Relaxed structures: I4/mcm Zr2Ni(211) on Fd-3m MgCu2(110)

3 cells of Zr2Ni(211) on 4 of MgCu2(110), with [01-1] along [1-1-2]; the film is strained by +3.4% and +1.9% in the plane and −3.4% along its normal. The learned potential PET-MAD placed the film on the substrate, for up to three pairs of terminations. DFT then relaxed up to 6 Å on each side of the interface, with the rest of the substrate held and the rest of the film rigid, and the same atoms of each slab alone.

The interface (80 Cu, 40 Mg, 30 Ni and 60 Zr atoms), relaxed in r2SCAN+rVV10:
210
Lattice="4.9071 6.9397 0 -14.7214 6.9397 0 0 0 38.4" pbc="T T F"
Mg -2.456 3.375 7.382
Mg -9.818 5.298 7.38
Mg -4.91 5.298 7.38
Mg -0.003 5.298 7.38
Mg -12.27 10.315 7.382
Mg -7.363 10.315 7.382
Mg -2.456 10.315 7.382
Mg -9.818 12.238 7.38
Cu -1.226 0.869 7.46
Cu -13.494 7.808 7.459
Cu -11.04 7.809 7.46
Cu -8.587 7.808 7.459
Cu -6.133 7.809 7.46
Cu -3.68 7.808 7.459
Cu -1.226 7.809 7.46
Cu 1.228 7.808 7.459
Cu -4.908 2.699 8.387
Cu -0.001 2.699 8.387
Cu -12.269 5.976 8.386
Cu -7.362 5.976 8.386
Cu -2.455 5.976 8.386
Cu 2.452 5.976 8.386
Cu -9.815 9.639 8.387
Cu -4.908 9.639 8.387
Cu -8.589 4.339 9.721
Cu -6.136 4.338 9.719
Cu -3.682 4.339 9.721
Cu -1.228 4.338 9.719
Cu 1.225 4.339 9.721
Cu -11.043 11.277 9.719
Cu -8.589 11.278 9.721
Cu -6.136 11.277 9.719
Mg 0 0.021 9.774
Mg -2.453 1.711 9.776
Mg -9.814 6.961 9.774
Mg -4.907 6.961 9.774
Mg 0 6.961 9.774
Mg -12.267 8.651 9.776
Mg -7.36 8.651 9.776
Mg -2.453 8.651 9.776
Cu -4.908 2.602 10.907
Cu -0.001 2.602 10.907
Cu -12.268 6.073 10.906
Cu -7.361 6.073 10.906
Cu -2.454 6.073 10.906
Cu 2.453 6.073 10.906
Cu -9.815 9.542 10.907
Cu -4.908 9.542 10.907
Cu -1.227 0.868 12.136
Mg -7.361 3.47 12.136
Mg -2.454 3.47 12.136
Mg 2.454 3.47 12.136
Mg -9.814 5.205 12.136
Mg -4.907 5.205 12.136
Mg 0 5.205 12.136
Cu -13.495 7.807 12.136
Cu -11.041 7.807 12.136
Cu -8.588 7.807 12.136
Cu -6.134 7.807 12.136
Cu -3.68 7.807 12.136
Cu -1.227 7.807 12.136
Cu 1.227 7.807 12.136
Mg -7.361 10.41 12.136
Mg -9.814 12.145 12.136
Cu 0 2.619 13.333
Cu -12.293 6.053 13.323
Cu -7.347 6.056 13.319
Cu -4.93 9.539 13.317
Cu -4.891 2.604 13.399
Cu -2.448 6.084 13.407
Cu 2.487 6.099 13.411
Cu -9.812 9.528 13.405
Cu -8.628 4.333 14.474
Mg -4.891 6.929 14.542
Mg -9.849 6.977 14.543
Mg -7.389 8.625 14.531
Mg -12.275 8.662 14.53
Cu -6.158 11.264 14.546
Mg -2.444 1.741 14.603
Cu -6.141 4.335 14.614
Cu -3.669 4.343 14.626
Cu -1.216 4.35 14.587
Cu 1.247 4.37 14.559
Mg 0.032 6.977 14.556
Mg -2.422 8.632 14.564
Cu -11.01 11.277 14.609
Cu -8.59 11.256 14.616
Mg -9.822 13.837 14.659
Cu -0.008 2.564 15.728
Cu -12.251 6.149 15.707
Cu -7.473 6.098 15.709
Cu -4.957 9.453 15.707
Cu -4.92 2.568 15.891
Cu -2.349 6.089 15.935
Cu -9.822 9.515 15.931
Cu 2.578 6.087 15.957
Mg -12.223 10.448 16.826
Mg -2.82 10.419 16.782
Mg -9.93 5.292 16.868
Mg 0.064 5.325 16.87
Cu -6.168 7.745 16.921
Cu -13.466 7.827 16.916
Mg -7.406 10.253 16.913
Mg -4.718 5.328 16.972
Cu -3.6 7.828 17.047
Cu 1.294 7.795 17.019
Mg -2.306 3.418 17.057
Cu -8.669 7.698 17.158
Cu -11.101 7.969 17.332
Mg -9.811 12.088 17.29
Cu -1.194 0.92 17.41
Cu -1.128 7.751 17.439
Cu -7.093 5.77 18.036
Cu -12.15 5.875 18.019
Cu 0.307 2.81 18.085
Cu -5.729 3.303 18.052
Cu -5.113 9.602 18.128
Cu -9.629 9.564 18.67
Cu -4.864 7.176 19.022
Cu 0.173 4.835 19.281
Zr -3.977 2.121 19.406
Zr 2.51 6.272 19.384
Zr -2.524 5.548 19.47
Zr -13.89 7.168 19.508
Zr -7.423 7.938 19.611
Zr -2.551 8.674 19.626
Zr -8.91 4.664 19.657
Zr -12.156 10.057 19.78
Zr -7.423 10.973 19.855
Zr -10.789 7.098 20.092
Ni -0.364 7.048 20.161
Ni -10.089 11.766 20.15
Zr -1.151 2.444 20.268
Zr -5.856 4.74 20.265
Ni -5.194 9.413 20.474
Ni 4.205 7.044 21.506
Ni -0.617 9.345 21.514
Ni -5.57 11.748 21.631
Zr -9.614 9.373 21.726
Zr -4.656 7.084 21.775
Zr 0.212 4.759 21.871
Zr -3.219 3.976 22.091
Zr 1.621 7.763 22.141
Zr -8.085 6.34 22.155
Zr -12.993 8.616 22.173
Zr -8.22 12.485 22.218
Zr -3.227 10.133 22.253
Zr 3.188 4.714 22.513
Zr -1.741 7.023 22.497
Zr -6.702 9.349 22.593
Ni -0.965 2.415 22.813
Ni -5.833 4.74 22.823
Ni -10.755 7.076 22.778
Ni -1.358 4.724 24.005
Ni -6.234 7.042 24.008
Ni -11.143 9.364 24.02
Zr 4.373 7.049 24.19
Zr -0.545 9.359 24.188
Zr -5.426 11.71 24.223
Zr 0.931 3.196 24.604
Zr -3.976 5.51 24.604
Zr 0.946 6.263 24.586
Zr -8.883 7.823 24.604
Zr -3.961 8.577 24.586
Zr -8.868 10.89 24.586
Zr -2.497 2.407 25.003
Zr -7.404 4.72 25.003
Zr -12.311 7.033 25.003
Ni 3.206 4.731 25.211
Ni -1.701 7.045 25.211
Ni -6.608 9.358 25.211
Ni 2.828 7.033 26.396
Ni -2.079 9.346 26.396
Ni -6.986 11.659 26.396
Zr -1.295 4.711 26.678
Zr -6.202 7.024 26.678
Zr -11.109 9.338 26.678
Zr 0.231 1.617 27.066
Zr -4.676 3.93 27.066
Zr -9.584 6.244 27.066
Zr 0.158 7.791 27.054
Zr -4.749 10.104 27.054
Zr -9.656 12.417 27.054
Zr 1.629 4.663 27.462
Zr -3.278 6.976 27.462
Zr -8.185 9.29 27.462
Ni -2.413 2.385 27.754
Ni -7.32 4.699 27.754
Ni -12.227 7.012 27.754
Ni -2.775 4.664 29.023
Ni -7.682 6.978 29.023
Zr 2.871 6.977 29.001
Ni -12.589 9.291 29.023
Zr -2.036 9.29 29.001
Zr -6.943 11.603 29.001
Zr -0.541 3.171 29.47
Zr -5.448 5.484 29.47
Zr -0.512 6.325 29.508
Zr -10.355 7.797 29.47
Zr -5.419 8.638 29.508
Zr -10.326 10.951 29.508
Zr -3.932 2.336 29.792
Zr -8.839 4.649 29.792
Zr -13.746 6.962 29.792
Ni 1.688 4.641 30.017
Ni -3.22 6.954 30.017
Ni -8.127 9.267 30.017
Ni 1.459 6.88 31.021
Ni -3.448 9.193 31.021
Ni -8.355 11.506 31.021

The strained slab of I4/mcm Zr2Ni(211) alone (30 Ni and 60 Zr atoms), relaxed in r2SCAN+rVV10:
90
Lattice="4.9071 6.9397 0 -14.7214 6.9397 0 0 0 25.6" pbc="T T F"
Zr -3.969 2.292 7.066
Zr -8.876 4.605 7.066
Zr -13.784 6.917 7.066
Zr -2.212 5.522 7.406
Zr 2.387 6.308 7.393
Zr -7.12 7.835 7.406
Zr -2.519 8.621 7.393
Zr -12.028 10.148 7.406
Zr -7.426 10.934 7.393
Zr -1.074 2.361 7.849
Zr -5.981 4.675 7.85
Zr -10.889 6.987 7.85
Ni -0.267 7.196 7.843
Ni -5.174 9.509 7.844
Ni -10.082 11.821 7.844
Ni 4.258 7.075 9.067
Ni -0.648 9.389 9.066
Ni -5.556 11.702 9.067
Zr 0.242 4.724 9.293
Zr -4.665 7.037 9.293
Zr -9.572 9.35 9.293
Zr -3.161 3.975 9.651
Zr -8.068 6.288 9.651
Zr -12.976 8.601 9.651
Zr 1.605 7.83 9.774
Zr -3.301 10.143 9.774
Zr -8.209 12.456 9.774
Zr 3.148 4.702 10.112
Zr -1.758 7.016 10.111
Zr -6.666 9.329 10.112
Ni -0.921 2.395 10.369
Ni -5.828 4.708 10.369
Ni -10.735 7.021 10.369
Ni -1.316 4.703 11.581
Ni -6.223 7.016 11.581
Ni -11.13 9.329 11.581
Zr 4.387 7.04 11.757
Zr -0.521 9.354 11.757
Zr -5.428 11.667 11.757
Zr 0.957 6.229 12.139
Zr -3.95 8.542 12.139
Zr -8.857 10.855 12.139
Zr 0.943 3.162 12.157
Zr -3.965 5.475 12.157
Zr -8.872 7.789 12.157
Zr -2.486 2.372 12.556
Zr -7.393 4.686 12.556
Zr -12.3 6.999 12.556
Ni 3.217 4.697 12.764
Ni -1.69 7.01 12.764
Ni -6.597 9.324 12.764
Ni 2.839 6.998 13.949
Ni -2.068 9.312 13.949
Ni -6.975 11.625 13.949
Zr -1.284 4.677 14.231
Zr -6.191 6.99 14.231
Zr -11.098 9.303 14.231
Zr 0.242 1.583 14.618
Zr -4.665 3.896 14.618
Zr -9.572 6.209 14.618
Zr 0.169 7.756 14.606
Zr -4.738 10.07 14.606
Zr -9.645 12.383 14.606
Zr 1.64 4.629 15.015
Zr -3.267 6.942 15.015
Zr -8.174 9.255 15.015
Ni -2.402 2.351 15.307
Ni -7.309 4.664 15.307
Ni -12.216 6.978 15.307
Ni -2.764 4.63 16.575
Ni -7.671 6.943 16.575
Zr 2.882 6.943 16.554
Ni -12.578 9.257 16.575
Zr -2.025 9.256 16.554
Zr -6.932 11.569 16.554
Zr -0.53 3.137 17.022
Zr -5.437 5.45 17.022
Zr -10.344 7.763 17.022
Zr -0.501 6.29 17.06
Zr -5.408 8.604 17.06
Zr -10.315 10.917 17.06
Zr -3.92 2.301 17.344
Zr -8.828 4.615 17.344
Zr -13.735 6.928 17.344
Ni 1.699 4.607 17.57
Ni -3.209 6.92 17.57
Ni -8.116 9.233 17.57
Ni 1.47 6.846 18.574
Ni -3.437 9.159 18.574
Ni -8.344 11.472 18.574

The interface (80 Cu, 40 Mg, 30 Ni and 60 Zr atoms), relaxed in r2SCAN+rVV10:
210
Lattice="4.9071 6.9397 0 -14.7214 6.9397 0 0 0 36" pbc="T T F"
Mg -2.456 3.375 6.581
Mg -9.818 5.298 6.579
Mg -4.91 5.298 6.579
Mg -0.003 5.298 6.579
Mg -12.27 10.315 6.581
Mg -7.363 10.315 6.581
Mg -2.456 10.315 6.581
Mg -9.818 12.238 6.579
Cu -1.226 0.869 6.66
Cu -13.494 7.808 6.659
Cu -11.04 7.809 6.66
Cu -8.587 7.808 6.659
Cu -6.133 7.809 6.66
Cu -3.68 7.808 6.659
Cu -1.226 7.809 6.66
Cu 1.228 7.808 6.659
Cu -4.908 2.699 7.586
Cu -0.001 2.699 7.586
Cu -12.269 5.976 7.585
Cu -7.362 5.976 7.585
Cu -2.455 5.976 7.585
Cu 2.452 5.976 7.585
Cu -9.815 9.639 7.586
Cu -4.908 9.639 7.586
Cu -8.589 4.339 8.92
Cu -6.136 4.338 8.918
Cu -3.682 4.339 8.92
Cu -1.228 4.338 8.918
Cu 1.225 4.339 8.92
Cu -11.043 11.277 8.918
Cu -8.589 11.278 8.92
Cu -6.136 11.277 8.918
Mg 0 0.021 8.973
Mg -2.453 1.711 8.976
Mg -9.814 6.961 8.973
Mg -4.907 6.961 8.973
Mg 0 6.961 8.973
Mg -12.267 8.651 8.976
Mg -7.36 8.651 8.976
Mg -2.453 8.651 8.976
Cu -4.908 2.602 10.106
Cu -0.001 2.602 10.106
Cu -12.268 6.073 10.106
Cu -7.361 6.073 10.106
Cu -2.454 6.073 10.106
Cu 2.453 6.073 10.106
Cu -9.815 9.542 10.106
Cu -4.908 9.542 10.106
Cu -1.227 0.868 11.336
Mg -7.361 3.47 11.336
Mg -2.454 3.47 11.336
Mg 2.454 3.47 11.336
Mg -9.814 5.205 11.336
Mg -4.907 5.205 11.336
Mg 0 5.205 11.336
Cu -13.495 7.807 11.336
Cu -11.041 7.807 11.336
Cu -8.588 7.807 11.336
Cu -6.134 7.807 11.336
Cu -3.68 7.807 11.336
Cu -1.227 7.807 11.336
Cu 1.227 7.807 11.336
Mg -7.361 10.41 11.336
Mg -9.814 12.145 11.336
Cu -2.469 6.034 12.522
Cu -7.36 6.051 12.544
Cu -4.918 2.566 12.57
Cu 0.011 2.603 12.552
Cu -12.262 6.082 12.577
Cu 2.475 6.068 12.57
Cu -9.784 9.544 12.585
Cu -4.914 9.519 12.584
Cu -8.576 4.293 13.749
Mg -4.927 6.95 13.743
Mg -2.464 1.714 13.792
Cu -3.686 4.25 13.771
Cu -6.129 4.292 13.772
Cu -1.239 4.319 13.787
Cu 1.249 4.35 13.781
Mg -14.689 6.947 13.811
Mg -9.801 6.949 13.771
Mg -0.005 6.909 13.761
Mg -2.466 8.61 13.766
Mg -12.223 8.704 13.803
Mg -7.346 8.681 13.836
Cu -11.007 11.267 13.822
Cu -8.562 11.303 13.82
Cu -6.123 11.264 13.787
Cu -2.566 6.033 14.916
Cu -4.947 2.479 15.044
Cu 0.029 2.619 14.969
Cu -12.197 6.111 15.047
Cu -7.346 6.058 14.962
Cu 2.516 6.071 15.021
Cu -9.73 9.52 15.042
Cu -4.901 9.493 15.075
Mg -9.721 5.114 16.069
Mg -4.95 5.222 16.08
Mg -2.447 10.279 16.139
Cu -1.209 0.961 16.234
Mg 0 5.195 16.174
Cu -1.307 7.564 16.193
Cu -13.433 7.905 16.218
Cu 1.168 7.645 16.293
Cu -8.579 7.666 16.308
Cu -10.942 7.846 16.313
Cu -6.151 7.774 16.26
Mg -7.283 10.486 16.279
Mg -9.716 12.2 16.302
Mg -2.624 3.205 16.384
Cu -3.695 7.752 16.364
Mg -12.178 10.333 16.356
Cu -2.507 5.59 17.259
Cu -0.048 2.92 17.358
Cu -7.254 5.798 17.411
Cu 2.758 6.039 17.425
Cu -12.181 6.25 17.504
Cu -0.358 9.253 17.484
Cu -9.609 9.566 17.489
Cu -4.986 9.541 17.631
Ni -5.082 7.006 18.349
Ni -0.27 6.632 18.373
Ni -10.878 11.094 18.64
Zr 0.164 0.799 18.726
Zr -7.454 8.651 18.696
Zr -4.5 4.338 18.925
Zr -9.653 6.014 18.884
Zr 1.795 8.073 18.961
Zr 1.382 4.648 19.099
Zr -2.697 7.307 19.122
Zr -2.907 10.306 19.166
Zr -8.341 11.681 19.244
Zr -11.57 8.5 19.307
Zr -1.565 3.967 19.475
Ni -5.908 10.766 19.65
Ni 3.642 6.166 19.822
Ni -0.672 8.788 19.815
Zr -6.803 6.128 20.002
Ni -1.31 1.572 20.925
Ni -11.252 6.169 20.854
Zr -5.213 8.55 20.999
Ni -6.063 3.953 21.064
Zr -0.416 6.298 21.184
Zr -10.457 10.748 21.259
Zr 0.957 2.985 21.518
Zr -8.879 7.84 21.457
Zr -3.83 2.464 21.644
Zr -3.734 5.618 21.565
Zr -13.779 6.837 21.593
Zr -8.95 4.644 21.685
Zr -2.394 8.575 21.99
Zr -7.343 10.715 21.997
Zr 2.444 6.235 22.068
Ni -11.513 8.451 22.066
Ni -1.588 3.932 22.186
Ni -6.509 6.256 22.384
Ni -1.998 6.207 23.439
Ni -6.934 8.515 23.392
Ni -11.901 10.793 23.416
Zr -1.233 1.587 23.623
Zr -6.14 3.9 23.623
Zr -11.047 6.213 23.623
Zr 0.23 4.668 24.04
Zr -4.677 6.981 24.04
Zr 0.245 7.734 24.022
Zr -9.584 9.294 24.04
Zr -4.662 10.048 24.022
Zr -9.569 12.361 24.022
Zr -3.198 3.878 24.439
Zr -8.105 6.191 24.439
Zr -13.012 8.504 24.439
Ni 2.505 6.203 24.647
Ni -2.402 8.516 24.647
Ni -7.309 10.829 24.647
Ni -2.791 1.554 25.865
Ni -7.698 3.867 25.865
Ni -12.605 6.18 25.865
Zr -1.986 6.193 26.092
Zr -6.893 8.506 26.092
Zr -11.8 10.819 26.092
Zr -0.492 3.076 26.465
Zr -5.399 5.389 26.465
Zr 4.363 6.936 26.541
Zr -10.306 7.703 26.465
Zr -0.544 9.249 26.541
Zr -5.452 11.562 26.541
Zr 0.954 6.159 26.924
Zr -3.953 8.472 26.924
Zr -8.86 10.786 26.924
Ni -3.128 3.843 27.158
Ni -8.036 6.157 27.158
Ni -12.943 8.47 27.158
Ni 1.471 3.773 28.427
Ni -3.436 6.086 28.427
Ni -8.343 8.399 28.427
Zr -2.692 1.51 28.453
Zr -7.599 3.823 28.453
Zr -12.507 6.137 28.453
Zr -1.219 4.596 28.877
Zr 3.646 5.381 28.904
Zr -6.126 6.91 28.877
Zr -1.261 7.694 28.904
Zr -11.033 9.223 28.877
Zr -6.168 10.007 28.904
Zr 0.254 1.641 29.178
Zr -4.653 3.955 29.178
Zr -9.56 6.268 29.178
Ni 0.988 6.091 29.411
Ni -3.919 8.404 29.411
Ni -8.826 10.717 29.411

The strained slab of I4/mcm Zr2Ni(211) alone (30 Ni and 60 Zr atoms), relaxed in r2SCAN+rVV10:
90
Lattice="4.9071 6.9397 0 -14.7214 6.9397 0 0 0 24" pbc="T T F"
Ni -0.437 6.157 6.68
Ni -5.344 8.47 6.68
Ni -10.252 10.784 6.68
Zr 0.327 1.296 6.933
Zr -4.58 3.609 6.933
Zr -9.487 5.922 6.933
Zr 1.811 4.505 7.18
Zr -3.096 6.818 7.18
Zr 1.799 7.604 7.193
Zr -8.003 9.131 7.18
Zr -3.108 9.917 7.193
Zr -8.015 12.231 7.193
Ni 3.977 6.138 7.628
Ni -0.93 8.451 7.628
Ni -5.837 10.764 7.628
Zr -1.656 3.723 7.664
Zr -6.563 6.036 7.664
Zr -11.47 8.349 7.664
Ni -1.256 1.427 8.902
Ni -6.163 3.74 8.902
Ni -11.07 6.054 8.902
Zr -0.426 6.074 9.136
Zr -5.333 8.387 9.136
Zr -10.241 10.7 9.136
Zr 1.087 2.964 9.52
Zr -3.82 5.277 9.52
Zr -8.727 7.59 9.52
Zr -3.908 2.183 9.604
Zr -8.815 4.496 9.604
Zr -13.722 6.809 9.604
Zr 2.504 6.035 9.956
Zr -2.403 8.348 9.956
Zr -7.31 10.662 9.956
Ni -1.562 3.722 10.21
Ni -6.469 6.035 10.21
Ni -11.376 8.348 10.21
Ni -1.972 6.04 11.414
Ni -6.879 8.354 11.414
Ni -11.786 10.667 11.414
Zr -1.162 1.42 11.59
Zr -6.069 3.733 11.59
Zr -10.976 6.046 11.59
Zr 0.302 4.501 12.007
Zr -4.606 6.814 12.007
Zr 0.316 7.568 11.989
Zr -9.513 9.127 12.007
Zr -4.591 9.881 11.989
Zr -9.498 12.194 11.989
Zr -3.127 3.711 12.406
Zr -8.034 6.024 12.406
Zr -12.941 8.338 12.406
Ni 2.576 6.036 12.614
Ni -2.331 8.349 12.614
Ni -7.238 10.662 12.614
Ni -2.72 1.387 13.832
Ni -7.627 3.7 13.832
Ni -12.534 6.014 13.832
Zr -1.915 6.026 14.059
Zr -6.822 8.339 14.059
Zr -11.729 10.653 14.059
Zr -0.42 2.91 14.432
Zr -5.328 5.223 14.432
Zr -10.235 7.536 14.432
Zr 4.434 6.769 14.508
Zr -0.473 9.082 14.508
Zr -5.38 11.396 14.508
Zr 1.025 5.992 14.892
Zr -3.882 8.306 14.892
Zr -8.789 10.619 14.892
Ni -3.057 3.677 15.125
Ni -7.964 5.99 15.125
Ni -12.871 8.303 15.125
Zr -2.621 1.343 16.42
Ni 1.542 3.606 16.394
Zr -7.528 3.657 16.42
Ni -3.365 5.92 16.394
Zr -12.435 5.97 16.42
Ni -8.272 8.233 16.394
Zr -1.148 4.43 16.844
Zr -6.055 6.743 16.844
Zr -10.962 9.056 16.844
Zr -1.19 7.527 16.871
Zr -6.097 9.841 16.871
Zr -11.004 12.154 16.871
Zr 0.325 1.475 17.145
Zr -4.582 3.788 17.145
Zr -9.489 6.101 17.145
Ni 1.059 5.924 17.378
Ni -3.848 8.237 17.378
Ni -8.755 10.55 17.378

The interface (80 Cu, 40 Mg, 30 Ni and 60 Zr atoms), relaxed in r2SCAN+rVV10:
210
Lattice="4.9071 6.9397 0 -14.7214 6.9397 0 0 0 35.84" pbc="T T F"
Mg -2.456 3.375 6.546
Mg -9.818 5.298 6.545
Mg -4.91 5.298 6.545
Mg -0.003 5.298 6.545
Mg -12.27 10.315 6.546
Mg -7.363 10.315 6.546
Mg -2.456 10.315 6.546
Mg -9.818 12.238 6.545
Cu -1.226 0.869 6.625
Cu -13.494 7.808 6.624
Cu -11.04 7.809 6.625
Cu -8.587 7.808 6.624
Cu -6.133 7.809 6.625
Cu -3.68 7.808 6.624
Cu -1.226 7.809 6.625
Cu 1.228 7.808 6.624
Cu -4.908 2.699 7.552
Cu -0.001 2.699 7.552
Cu -12.269 5.976 7.55
Cu -7.362 5.976 7.55
Cu -2.455 5.976 7.55
Cu 2.452 5.976 7.55
Cu -9.815 9.639 7.552
Cu -4.908 9.639 7.552
Mg 0 0.021 8.939
Mg -2.453 1.711 8.941
Cu -8.589 4.339 8.885
Cu -6.136 4.338 8.883
Cu -3.682 4.339 8.885
Cu -1.228 4.338 8.883
Cu 1.225 4.339 8.885
Mg -9.814 6.961 8.939
Mg -4.907 6.961 8.939
Mg 0 6.961 8.939
Mg -12.267 8.651 8.941
Mg -7.36 8.651 8.941
Mg -2.453 8.651 8.941
Cu -11.043 11.277 8.883
Cu -8.589 11.278 8.885
Cu -6.136 11.277 8.883
Cu -4.908 2.602 10.071
Cu -0.001 2.602 10.071
Cu -12.268 6.073 10.071
Cu -7.361 6.073 10.071
Cu -2.454 6.073 10.071
Cu 2.453 6.073 10.071
Cu -9.815 9.542 10.071
Cu -4.908 9.542 10.071
Cu -1.227 0.868 11.301
Mg -7.361 3.47 11.301
Mg -2.454 3.47 11.301
Mg 2.454 3.47 11.301
Mg -9.814 5.205 11.301
Mg -4.907 5.205 11.301
Mg 0 5.205 11.301
Cu -13.495 7.807 11.301
Cu -11.041 7.807 11.301
Cu -8.588 7.807 11.301
Cu -6.134 7.807 11.301
Cu -3.68 7.807 11.301
Cu -1.227 7.807 11.301
Cu 1.227 7.807 11.301
Mg -7.361 10.41 11.301
Mg -9.814 12.145 11.301
Cu -4.921 2.613 12.482
Cu -2.441 6.038 12.456
Cu -12.252 6.085 12.536
Cu -7.374 6.067 12.511
Cu -4.915 9.515 12.526
Cu 0.031 2.586 12.581
Cu 2.458 6.085 12.573
Cu -9.821 9.537 12.581
Mg -2.436 1.69 13.7
Cu -8.592 4.295 13.708
Cu -3.716 4.345 13.665
Cu -1.228 4.29 13.736
Mg -4.934 6.914 13.728
Mg 0.029 6.921 13.722
Mg -14.662 7.007 13.699
Mg -2.473 8.645 13.69
Cu -6.127 11.249 13.73
Cu -6.16 4.339 13.756
Cu 1.25 4.34 13.802
Mg -9.814 6.982 13.777
Mg -12.235 8.722 13.798
Mg -7.376 8.662 13.758
Cu -11.012 11.328 13.777
Cu -8.569 11.286 13.756
Cu -2.476 6.088 14.821
Cu -4.934 2.541 14.871
Cu -7.451 6.093 14.93
Cu -12.149 6.09 14.977
Cu -4.939 9.451 14.989
Cu 2.568 6.176 15.104
Cu -9.836 9.601 15.107
Cu -0.028 2.568 15.156
Mg -2.727 3.412 15.92
Mg -9.734 5.03 16.014
Cu -1.246 7.791 16.029
Mg 0.039 5.127 16.09
Mg -9.72 12.458 16.086
Mg 2.558 3.633 16.181
Mg -4.922 5.23 16.212
Cu -6.132 7.648 16.196
Cu -13.304 7.779 16.158
Cu -3.683 7.751 16.192
Cu 1.297 7.828 16.221
Mg -2.534 10.235 16.155
Mg -7.346 10.356 16.158
Cu -8.528 7.966 16.319
Cu -1.16 1.022 16.933
Cu -10.982 8.161 16.947
Cu -2.369 5.941 17.167
Cu -5.198 2.716 17.284
Cu -7.237 5.66 17.269
Cu -11.736 5.826 17.367
Cu -5.051 9.319 17.514
Cu -9.867 10.463 17.483
Ni 0.754 2.53 17.625
Cu -1.304 3.61 17.801
Cu -0.125 6.869 17.915
Ni -9.342 6.562 18.011
Ni -3.642 4.37 18.373
Ni -4.477 6.827 18.448
Ni 0.703 4.628 18.794
Zr 2.86 5.927 18.77
Zr -13.688 6.787 18.797
Zr -2.383 8.346 18.847
Zr -3.418 1.891 18.936
Ni -9.282 8.762 18.862
Zr -8.831 4.295 19.026
Zr -6.928 7.575 19.008
Zr -11.963 9.675 19.249
Zr -7.279 10.649 19.23
Zr -5.799 4.295 19.566
Zr -1.764 5.406 19.685
Ni -9.856 11.337 19.789
Zr -0.577 2.12 19.857
Zr -10.841 6.65 19.921
Ni -4.918 9.015 19.912
Ni 0.322 6.793 20.175
Ni 4.528 6.647 21
Ni -0.285 9.031 21.062
Zr -4.402 6.665 21.204
Ni -5.314 11.303 21.153
Zr 0.642 4.382 21.422
Zr -9.298 8.979 21.371
Zr -2.946 3.587 21.699
Zr -7.788 5.937 21.683
Zr -2.901 9.748 21.682
Zr 2.12 7.463 21.797
Zr -12.774 8.224 21.763
Zr -7.992 12.056 21.772
Zr -6.357 8.985 22.12
Zr -11.198 11.286 22.131
Zr -1.448 6.763 22.24
Ni -5.579 4.396 22.282
Ni -0.64 2.06 22.43
Ni -10.443 6.668 22.42
Ni -1.016 4.365 23.552
Ni -5.923 6.679 23.552
Ni -10.83 8.992 23.552
Zr 4.684 6.69 23.761
Zr -0.223 9.003 23.761
Zr -5.13 11.316 23.761
Zr 1.24 2.831 24.177
Zr -3.667 5.145 24.177
Zr 1.255 5.898 24.16
Zr -8.574 7.458 24.177
Zr -3.652 8.211 24.16
Zr -8.559 10.525 24.16
Zr -2.192 2.045 24.611
Zr -7.099 4.358 24.611
Zr -12.006 6.671 24.611
Ni -1.4 6.669 24.787
Ni -6.307 8.982 24.787
Ni -11.214 11.296 24.787
Ni 3.12 6.63 25.991
Ni -1.787 8.944 25.991
Ni -6.694 11.257 25.991
Zr -0.938 4.355 26.211
Zr -5.845 6.668 26.211
Zr -10.752 8.981 26.211
Zr 0.5 1.212 26.576
Zr -4.407 3.526 26.576
Zr -9.315 5.839 26.576
Zr 0.435 7.354 26.713
Zr -4.472 9.667 26.713
Zr -9.379 11.981 26.713
Zr 1.952 4.329 27.073
Zr -2.955 6.642 27.073
Zr -7.862 8.955 27.073
Ni -2.111 1.929 27.286
Ni -7.018 4.242 27.286
Ni -11.925 6.555 27.286
Ni -2.448 4.137 28.45
Ni -7.355 6.45 28.45
Zr 3.265 6.646 28.538
Ni -12.262 8.763 28.45
Zr -1.642 8.959 28.538
Zr -6.549 11.273 28.538
Zr -0.094 2.715 28.987
Zr -5.002 5.028 28.987
Zr -0.533 5.761 28.957
Zr -9.909 7.341 28.987
Zr -5.44 8.074 28.957
Zr -10.347 10.387 28.957
Zr -3.658 2.087 29.302
Zr -8.565 4.401 29.302
Zr -13.472 6.714 29.302
